Relaxed structures: P21/c LaTaO4(100) on I-42d ZnSnP2(110)

2 cells of LaTaO4(100) on 2 of ZnSnP2(110), with [001] along [1-10]; the film is strained by +2.1% and +1.5% in the plane and −1.5% along its normal. The learned potential PET-MAD placed the film on the substrate, for up to three pairs of terminations. DFT then relaxed up to 6 Å on each side of the interface, with the rest of the substrate held and the rest of the film rigid, and the same atoms of each slab alone.

The interface (24 La, 96 O, 48 P, 24 Sn, 24 Ta and 24 Zn atoms), relaxed in r2SCAN+rVV10:
240
Lattice="4.5909 6.5062 0 -9.2205 6.5062 0 0 0 57.6" pbc="T T F"
P -1.019 0.788 6.647
P 1.235 3.892 6.583
P -3.334 7.294 6.647
P -1.08 10.398 6.583
Zn -0.829 3.083 7.241
Sn -5.507 6.217 7.207
Sn 1.399 6.217 7.207
Zn -3.144 9.589 7.241
Zn 2.241 3.29 8.679
P -2.381 3.985 8.734
Zn -0.074 9.797 8.679
P -4.696 10.491 8.734
Sn -9.19 6.495 8.794
Sn -2.284 6.495 8.794
P -6.864 7.426 8.904
P 0.041 7.426 8.904
P -5.707 4.122 10.693
P 1.199 4.122 10.693
Sn -1.162 3.244 10.81
Zn -5.755 6.502 10.819
Zn 1.151 6.502 10.819
Sn -3.476 9.75 10.81
P -3.501 7.238 10.893
P 3.405 7.238 10.893
P -6.97 7.248 12.706
P -0.065 7.248 12.706
Zn 0 0 12.793
Sn -4.61 3.253 12.793
Sn 2.296 3.253 12.793
Zn -2.315 6.506 12.793
P -2.26 4.138 12.88
P -4.575 10.644 12.88
P -1.102 0.884 14.696
P -3.417 7.391 14.696
Zn -1.157 3.253 14.783
Sn -5.768 6.506 14.783
Sn 1.138 6.506 14.783
Zn -3.472 9.759 14.783
P 1.093 3.995 14.871
P -1.222 10.502 14.871
P -2.36 3.995 16.687
P -4.675 10.502 16.687
Sn 0 0 16.774
Zn -4.61 3.253 16.774
Zn 2.296 3.253 16.774
Sn -2.315 6.506 16.774
P -6.87 7.391 16.861
P 0.036 7.391 16.861
P -5.713 4.138 18.678
P 1.193 4.138 18.678
Sn -1.157 3.253 18.765
Zn -5.768 6.506 18.765
Zn 1.138 6.506 18.765
Sn -3.472 9.759 18.765
P -3.518 7.248 18.852
P 3.388 7.248 18.852
P -6.97 7.248 20.669
P -0.065 7.248 20.669
Zn 0 0 20.756
Sn -4.61 3.253 20.756
Sn 2.296 3.253 20.756
P -2.26 4.138 20.843
Zn -2.315 6.506 20.756
P -4.575 10.644 20.843
P -1.102 0.884 22.659
Zn -1.157 3.253 22.746
Sn -5.768 6.506 22.746
Sn 1.138 6.506 22.746
P -3.417 7.391 22.659
Zn -3.472 9.759 22.746
P 1.093 3.995 22.833
P -1.222 10.502 22.833
P -2.374 3.993 24.615
P -4.673 10.492 24.632
Zn -6.923 9.751 24.747
Sn -4.629 13.006 24.732
Zn -4.626 3.274 24.777
Sn -2.322 6.502 24.755
P -6.866 7.381 24.826
P 0.027 7.406 24.808
Sn -1.141 3.274 26.67
P 1.214 4.151 26.667
Zn 1.091 6.512 26.703
Sn -3.427 9.725 26.676
P -5.673 4.131 26.756
Zn -5.812 6.514 26.755
P -3.55 7.225 26.846
P 3.347 7.26 26.806
Zn -8.957 6.4 28.355
Sn -6.775 9.624 28.614
Zn -2.237 6.501 28.679
P 0.006 7.066 28.682
Sn 0.175 9.504 28.68
P -4.501 10.605 28.748
P -2.178 4.127 28.765
P -6.846 7.183 28.756
O 1.78 3.793 30.523
O -2.858 7.051 30.612
O -0.661 10.105 30.685
O -2.949 2.146 30.876
O -7.541 5.325 30.992
O 3.811 6.884 30.964
La -0.696 2.845 31.19
La -5.346 6.176 31.235
La 1.427 6.26 31.175
O -5.334 8.517 31.248
O -0.73 5.196 31.298
La -3.157 9.469 31.255
Ta -4.087 2.963 32.179
O -3.402 4.878 32.195
Ta -8.748 6.182 32.2
Ta -1.945 6.288 32.205
O -0.464 7.699 32.237
O -7.974 8.133 32.175
Ta -6.564 9.531 32.267
O -5.071 10.927 32.319
O 1.404 4.445 33.083
O -3.198 7.721 33.121
O -2.41 2.49 33.251
O -6.967 5.826 33.304
O -0.623 9.941 33.742
O -1.297 5.58 33.945
O 4.085 6.674 33.869
O -5.921 8.79 33.934
O 1.35 6.72 34.721
O -3.284 9.991 34.719
Ta -1.735 1.486 34.777
O -0.244 2.986 34.78
Ta -6.372 4.754 34.767
Ta 0.423 4.822 34.771
O -4.824 6.226 34.807
Ta -4.174 8.053 34.787
O -2.725 2.53 36.049
O 1.771 4.247 36.024
La -2.96 4.958 36.048
O -7.335 5.783 36.049
O -2.839 7.5 36.024
La -0.489 8.091 36.045
La -7.57 8.211 36.048
La -5.099 11.344 36.045
O -0.726 0.765 36.348
O -5.336 4.018 36.348
O -0.579 5.529 36.35
O -5.189 8.782 36.35
O 0.763 2.542 38.06
O -3.847 5.795 38.06
O 0.592 7.531 38.066
O -4.018 10.784 38.066
La -1.612 1.603 38.359
O -1.85 4.03 38.377
La -6.222 4.856 38.359
La 0.498 4.983 38.374
O 2.858 5.56 38.372
O -6.46 7.283 38.377
La -4.112 8.236 38.374
O -1.753 8.813 38.372
O -4.332 3.591 39.626
Ta -2.807 5.096 39.639
O -1.324 6.344 39.643
O -8.942 6.844 39.626
Ta -7.417 8.349 39.639
Ta -0.418 8.287 39.632
O -5.934 9.597 39.643
Ta -5.028 11.54 39.632
O 0.555 3.246 40.496
O -4.055 6.5 40.496
O 1.319 7.592 40.508
O -3.291 10.845 40.508
O -2.204 4.22 41.269
O 3.17 5.32 41.264
O -6.814 7.473 41.269
O -1.441 8.573 41.264
O -1.134 1.712 42.143
Ta -0.461 3.521 42.137
O -5.745 4.965 42.143
O 0.451 5.465 42.14
Ta 1.928 6.713 42.135
Ta -5.071 6.774 42.137
O -4.159 8.718 42.14
Ta -2.682 9.966 42.135
O 0.883 2.988 43.382
La -3.848 3.699 43.407
O -3.727 6.241 43.382
La -1.377 6.832 43.404
La -8.459 6.952 43.407
O 0.977 7.777 43.407
La -5.987 10.085 43.404
O -3.633 11.03 43.407
O -1.467 4.27 43.708
O 2.977 6.012 43.706
O -6.077 7.523 43.708
O -1.634 9.266 43.706
O -0.126 1.283 45.418
O -4.736 4.536 45.418
O -0.296 6.272 45.424
O -4.906 9.525 45.424
O -2.738 2.771 45.735
La -0.39 3.724 45.732
O 1.969 4.301 45.73
O -7.348 6.024 45.735
La 2.091 6.85 45.718
La -5 6.977 45.732
O -2.641 7.554 45.73
La -2.52 10.103 45.718
Ta -3.719 3.849 46.998
O -2.221 5.081 47.034
Ta -1.289 7.008 46.994
Ta -8.329 7.102 46.998
O -6.832 8.334 47.034
O -0.629 8.831 47.017
Ta -5.899 10.261 46.994
O -5.239 12.084 47.017
O -0.356 1.863 47.931
O -4.966 5.117 47.931
O 0.315 6.26 47.939
O -4.295 9.513 47.939
O -3.072 2.908 48.579
O 2.219 4.06 48.574
O -7.682 6.162 48.579
O -2.391 7.313 48.574
O -0.465 4.085 49.587
O 2.455 6.897 49.586
O -5.075 7.338 49.587
O -2.155 10.15 49.586
Ta -1.322 2.315 49.673
Ta 1.074 5.499 49.674
Ta -5.932 5.568 49.673
Ta -3.537 8.752 49.674
La -2.36 5.566 50.298
La -6.97 8.819 50.298
La -0.127 8.862 50.317
La -4.737 12.115 50.317
O 0.037 1.507 50.707
O -4.573 4.76 50.707
O -0.143 6.507 50.712
O -4.754 9.76 50.712
O -2.493 2.909 51.035
O 2.028 4.59 51.033
O -7.103 6.162 51.035
O -2.582 7.843 51.033

The strained slab of P21/c LaTaO4(100) alone (24 La, 96 O and 24 Ta atoms), relaxed in r2SCAN+rVV10:
144
Lattice="4.5909 6.5062 0 -9.2205 6.5062 0 0 0 33.6" pbc="T T F"
O -2.953 2.359 6.663
O 1.711 3.941 6.657
O -7.563 5.612 6.663
O -2.899 7.194 6.656
O -0.729 5.278 6.98
O 3.713 7.018 6.983
O -5.338 8.532 6.979
O -0.897 10.272 6.982
La -0.706 2.934 7.383
La -5.316 6.187 7.382
La 1.495 6.248 7.373
La -3.115 9.502 7.374
Ta -4.105 2.996 8.019
Ta -8.715 6.249 8.019
Ta -1.917 6.324 8.018
Ta -6.526 9.578 8.018
O -3.325 4.889 8.104
O -0.395 7.694 8.104
O -7.935 8.142 8.103
O -5.005 10.947 8.104
O -2.385 2.375 9.118
O 1.519 4.481 9.104
O -6.995 5.628 9.118
O -3.091 7.734 9.105
O -1.199 5.518 9.756
O 4.096 6.653 9.76
O -5.81 8.771 9.756
O -0.514 9.906 9.76
O -0.23 2.947 10.647
O -4.84 6.2 10.647
O 1.349 6.707 10.642
O -3.261 9.96 10.642
Ta -1.728 1.436 10.694
Ta -6.338 4.689 10.694
Ta 0.43 4.787 10.694
Ta -4.181 8.04 10.694
O 1.785 4.221 11.942
O -2.825 7.475 11.942
O -2.712 2.504 11.966
La -2.946 4.933 11.966
O -7.322 5.757 11.966
La -0.475 8.066 11.963
La -7.557 8.186 11.966
La -5.085 11.319 11.963
O -0.712 0.74 12.266
O -5.323 3.993 12.266
O -0.565 5.503 12.267
O -5.176 8.757 12.267
O 0.776 2.517 13.977
O -3.834 5.77 13.977
O 0.606 7.506 13.983
O -4.004 10.759 13.983
La -1.599 1.577 14.277
O -1.836 4.005 14.294
La -6.209 4.83 14.277
La 0.512 4.958 14.291
O 2.871 5.535 14.289
O -6.447 7.258 14.294
La -4.099 8.211 14.291
O -1.739 8.788 14.289
O -4.318 3.566 15.543
O -8.928 6.819 15.543
Ta -0.404 8.262 15.55
Ta -5.014 11.515 15.55
Ta -2.793 5.071 15.556
O -1.31 6.319 15.56
Ta -7.403 8.324 15.556
O -5.92 9.572 15.56
O 0.569 3.221 16.413
O -4.041 6.474 16.413
O 1.333 7.567 16.426
O -3.278 10.82 16.426
O -2.19 4.195 17.186
O 3.183 5.295 17.182
O -6.8 7.448 17.186
O -1.427 8.548 17.182
O -1.121 1.687 18.06
Ta -0.447 3.496 18.054
O -5.731 4.94 18.06
O 0.465 5.44 18.057
Ta -5.057 6.749 18.054
Ta 1.941 6.688 18.052
O -4.146 8.693 18.057
Ta -2.669 9.941 18.052
O 0.896 2.962 19.3
La -3.835 3.674 19.324
O -3.714 6.216 19.3
La -1.363 6.807 19.321
La -8.445 6.927 19.324
O 0.991 7.752 19.324
La -5.974 10.06 19.321
O -3.619 11.005 19.324
O -1.454 4.244 19.625
O 2.99 5.987 19.624
O -6.064 7.497 19.625
O -1.62 9.24 19.624
O -0.112 1.258 21.335
O -4.722 4.511 21.335
O -0.282 6.247 21.341
O -4.893 9.5 21.341
La -0.377 3.699 21.649
O 1.983 4.276 21.647
La 2.104 6.824 21.635
La -4.987 6.952 21.649
O -2.627 7.529 21.647
La -2.506 10.078 21.635
O -2.725 2.746 21.652
O -7.335 5.999 21.652
Ta -3.705 3.824 22.916
Ta -1.275 6.983 22.912
Ta -8.315 7.077 22.916
O -0.615 8.805 22.934
Ta -5.885 10.236 22.912
O -5.226 12.058 22.934
O -2.208 5.056 22.951
O -6.818 8.309 22.951
O -0.342 1.838 23.849
O -4.953 5.091 23.849
O 0.329 6.234 23.857
O -4.281 9.488 23.857
O -3.058 2.883 24.497
O 2.232 4.034 24.491
O -7.669 6.136 24.497
O -2.378 7.288 24.491
O -0.451 4.059 25.505
O 2.469 6.871 25.504
O -5.062 7.313 25.505
O -2.142 10.124 25.504
Ta -1.308 2.289 25.59
Ta -5.918 5.542 25.59
Ta 1.087 5.474 25.591
Ta -3.523 8.727 25.591
La -2.346 5.54 26.215
La -6.957 8.793 26.215
La -0.113 8.837 26.234
La -4.723 12.09 26.234
O 0.051 1.481 26.625
O -4.559 4.734 26.625
O -0.13 6.481 26.629
O -4.74 9.734 26.629
O -2.479 2.884 26.952
O 2.041 4.565 26.951
O -7.089 6.137 26.952
O -2.569 7.818 26.951
